Relaxed point defects in NiTaO4 (I41md)

Each is one defect in a periodic cell, named by the atoms that it adds and removes. Nearby atoms may have rearranged, and its site needn't be the most stable one. Unless it was free, the lattice is the bulk crystal's, which may come from another functional.

One O vacancy (Ni16O63Ta16, net moment 18 μB), relaxed in r2SCAN+U:
95
Lattice="6.6136 -6.6136 5.8852 6.6136 6.6136 5.8852 -6.6136 6.6136 5.8852" pbc="T T T"
O 1.873 0.132 2.847
Ni 3.292 -3.261 2.956
O 3.29 -1.993 4.398
Ni 3.288 0.054 4.397
O -0.021 1.281 4.435
O 3.31 2.074 4.393
Ta 0.001 3.281 4.397
O -3.31 4.595 4.388
O 3.314 4.591 4.388
Ta 3.328 -3.254 5.87
O 5.332 -3.305 5.939
O 4.641 0.027 5.949
Ta -3.328 3.348 5.866
O -1.311 3.321 5.9
O 1.308 3.297 5.899
Ta 3.328 3.337 5.866
O 5.32 3.328 5.916
Ni 0.011 6.563 5.892
O 1.956 0.035 5.954
O 6.657 -1.229 7.305
Ta 3.305 0.044 7.254
O 0.03 5.331 7.334
Ta 3.305 6.65 7.332
Ta -3.317 6.657 7.325
O 0.03 7.861 7.307
Ni 6.619 -3.15 7.361
O 3.313 -1.975 7.387
O -0.043 1.304 7.356
O 6.651 1.286 7.357
O 3.324 2.045 7.393
Ni -0.002 3.323 7.35
Ni 6.614 3.34 7.38
O -3.338 4.649 7.392
O 3.333 4.644 7.386
O 6.576 5.479 7.379
Ni 3.306 -3.282 8.826
O 5.373 -3.326 8.769
O 7.859 -3.339 8.775
Ta 0.049 0.03 8.821
Ta 6.565 -0.019 8.774
O 1.273 3.34 8.798
Ni 3.321 3.342 8.837
O 5.37 3.338 8.85
O -1.275 3.364 8.802
O 7.859 3.364 8.849
O -1.976 6.631 8.775
Ta -0.005 6.62 8.786
O 2.013 6.637 8.83
O 4.684 6.718 8.801
O -1.267 9.867 8.796
O 2.013 0.04 8.876
O 4.613 0.023 8.876
O 8.603 0.023 8.871
Ta 6.605 6.359 9.037
Ta 0 3.324 10.241
O 6.622 -1.335 10.309
Ni 3.295 0.03 10.297
Ni 9.936 0.03 10.304
O -0.011 1.356 10.302
O 3.301 2.085 10.284
O 9.927 2.09 10.281
Ta 6.618 3.143 10.331
O 3.323 4.613 10.28
O 0.017 5.33 10.338
Ni 3.322 6.669 10.303
O 0.014 7.902 10.336
O 3.303 8.695 10.283
Ta -0.001 9.905 10.259
O 6.629 1.242 10.358
O 6.607 5.232 10.478
O 2.011 0.032 11.732
O 4.543 0.011 11.733
O 8.683 0.007 11.739
O 11.217 0.04 11.75
O 1.287 3.292 11.822
O 5.302 3.299 11.806
O 7.928 3.313 11.809
Ta 3.288 3.359 11.752
Ni 0.034 6.639 11.772
O 2.063 6.645 11.766
O 4.57 6.649 11.778
O 1.294 9.965 11.801
Ni 6.576 6.639 11.85
Ni 6.613 3.308 13.25
O 3.315 2.035 13.256
O 9.919 2.031 13.254
O 3.302 4.64 13.277
O 6.574 5.366 13.253
Ta 3.303 6.662 13.268
O 3.288 8.662 13.283
Ni 3.309 3.328 14.713
O 7.881 3.275 14.681
O 4.615 6.657 14.753
O 6.597 5.252 16.105
Ni 6.607 6.546 17.569

One Ta vacancy (Ni16O64Ta15, net moment 17 μB), relaxed in r2SCAN+U:
95
Lattice="6.6136 -6.6136 5.8852 6.6136 6.6136 5.8852 -6.6136 6.6136 5.8852" pbc="T T T"
O 0.496 -0.329 2.576
O 1.828 -0.006 2.753
Ni 3.286 -3.287 2.938
Ni 3.281 3.301 2.937
O 3.266 -2.014 4.388
Ni 3.252 0.008 4.417
O 3.252 2.043 4.395
Ta -0.018 3.089 4.379
O -3.366 4.58 4.376
O 3.325 4.581 4.381
O 0.009 1.295 4.597
Ta 3.316 -3.28 5.873
O 5.307 -3.314 5.934
O 2.042 0.024 5.899
O 4.574 0.016 5.88
Ni 6.567 0.032 5.896
Ta 3.261 3.346 5.859
O -1.34 3.353 5.901
O 1.295 3.357 5.915
O 5.306 3.365 5.936
Ni 0.082 6.59 5.882
O 4.664 6.655 5.925
Ta -3.175 6.611 7.212
O 6.588 -1.202 7.313
O -0.025 1.277 7.301
Ni -0.026 3.346 7.338
O -0.029 5.366 7.338
O -0.016 7.861 7.311
Ni 6.59 -3.138 7.371
O 3.296 -1.978 7.384
Ta 3.32 0.041 7.36
O 6.567 1.242 7.357
O 3.32 2.032 7.386
Ni 6.606 3.229 7.368
O -3.336 4.643 7.355
O 3.288 4.628 7.381
O 6.877 5.514 7.402
Ta 3.456 6.629 7.419
O 5.341 -3.328 8.771
O 7.842 -3.338 8.762
O 1.981 0.033 8.839
Ni 3.288 3.338 8.826
O 7.861 3.288 8.793
O -1.293 3.353 8.794
O 1.246 3.353 8.784
O 5.344 3.38 8.804
O -2.071 6.631 8.826
Ta 0.01 6.638 8.813
O -1.293 9.883 8.795
Ta 6.647 -0.069 8.885
O 4.6 0.011 8.877
O 8.616 0.011 8.873
O 1.966 6.635 8.856
O 4.506 6.611 8.942
Ta -0.008 3.325 10.236
O 6.63 -1.342 10.32
Ni 3.273 0.024 10.257
Ni 9.939 0.022 10.335
O 6.634 1.298 10.332
O -0.02 1.356 10.253
O 3.267 2.072 10.257
O 9.916 2.067 10.29
Ta 6.592 3.273 10.259
O 3.245 4.579 10.289
O -0.04 5.332 10.333
Ni 3.249 6.623 10.309
O -0.057 7.921 10.338
O 3.275 8.672 10.264
Ta -0.031 9.942 10.262
O 6.763 5.224 10.578
O 4.6 0.003 11.64
Ni 0.059 0.018 11.678
O 2.039 0.068 11.717
Ta 3.281 3.317 11.749
Ta 3.298 9.925 11.725
O 8.694 0.001 11.761
O 1.255 3.277 11.825
O 5.267 3.26 11.788
O 7.894 3.34 11.796
O 1.992 6.637 11.76
O 4.544 6.601 11.752
Ni 6.611 6.603 11.769
O 1.271 9.92 11.808
Ni 6.585 3.295 13.235
O 6.586 5.35 13.214
Ta 3.284 6.633 13.192
O 3.276 1.981 13.26
O 9.882 2.029 13.256
O 3.278 4.616 13.263
O 3.291 8.629 13.26
Ta 6.565 6.634 14.645
O 7.849 3.272 14.68
Ni 9.894 3.322 14.703
O 4.586 6.634 14.737
O 6.614 5.285 16.131

One Ni vacancy (Ni15O64Ta16, net moment 14 μB), relaxed in r2SCAN+U:
95
Lattice="6.6136 -6.6136 5.8852 6.6136 6.6136 5.8852 -6.6136 6.6136 5.8852" pbc="T T T"
O 0.432 1.044 1.228
O 1.987 0.013 3.036
O 3.261 -2.015 4.39
O -0.016 1.258 4.418
O 3.284 2.085 4.386
Ta -0.022 3.174 4.367
O -3.387 4.63 4.387
O 3.296 4.596 4.388
Ni 3.276 0.031 4.464
Ta 3.333 -3.28 5.858
O 5.311 -3.262 5.905
O 1.994 0.02 5.859
O 4.53 0.052 5.872
O -1.336 3.341 5.878
O 1.282 3.339 5.885
Ta 3.294 3.33 5.866
O 5.311 3.269 5.944
Ta -3.341 3.355 5.857
Ni -0.049 6.592 5.905
Ta 3.395 6.644 7.21
Ni 6.621 -3.185 7.319
O 6.624 -1.189 7.263
Ta 3.238 0.029 7.342
O -0.055 1.266 7.331
Ni -0.03 3.349 7.328
O -3.417 4.697 7.344
O -0.055 5.382 7.348
O -0.07 7.887 7.328
O 3.262 -1.978 7.367
O 6.622 1.32 7.354
O 3.248 2.036 7.377
Ni 6.6 3.197 7.403
O 3.36 4.65 7.365
Ta -3.202 6.68 7.518
O 6.618 5.014 7.571
O 4.635 0.014 8.747
O 4.708 6.716 8.737
O 5.362 -3.312 8.752
O 7.855 -3.282 8.774
Ni 9.906 -3.261 8.826
Ta 6.584 -0.09 8.817
O 1.946 0.044 8.81
O 8.591 0.024 8.835
O 5.357 3.186 8.814
O 7.834 3.183 8.821
Ni 3.3 3.337 8.815
O -1.317 3.449 8.757
Ni 9.865 3.351 8.81
O 1.253 3.457 8.763
Ta 6.622 6.347 8.818
O 2.053 6.648 8.811
Ta 0.156 6.668 8.807
O 1.243 9.859 8.799
O -1.997 6.655 8.927
Ni 3.297 0.04 10.207
O -0.017 1.474 10.169
Ta -0.04 3.363 10.195
O 6.559 -1.321 10.307
Ni 9.851 0.03 10.271
O 3.255 2.057 10.275
O 9.9 2.083 10.256
O 3.356 4.614 10.253
O -0.025 5.404 10.337
Ni 3.349 6.676 10.264
O -0.003 7.935 10.324
O 3.302 8.709 10.266
Ta -0.02 10.016 10.273
O 6.55 1.242 10.359
Ta 6.592 3.183 10.351
O 6.605 5.251 10.364
O 11.127 0.047 11.621
O 8.62 0.012 11.736
Ta 3.248 3.364 11.718
O 4.586 6.644 11.743
Ni -0.02 6.703 11.747
O 2.052 6.661 11.732
O 4.349 0.028 11.78
O 5.273 3.322 11.793
O 7.911 3.287 11.799
O 1.283 3.399 11.764
Ni 6.581 6.617 11.809
O 1.268 9.878 11.836
O 1.486 0.64 12.325
O 9.928 2.023 13.239
O 6.561 5.4 13.24
Ta 3.297 6.658 13.206
O 3.321 2.061 13.273
Ni 6.584 3.341 13.256
O 3.292 4.649 13.252
O 3.309 8.657 13.25
O 5.318 3.306 14.704
Ni 9.89 3.336 14.698
O 4.553 6.634 14.756
Ta 6.556 6.658 14.817
O 6.674 5.281 16.144
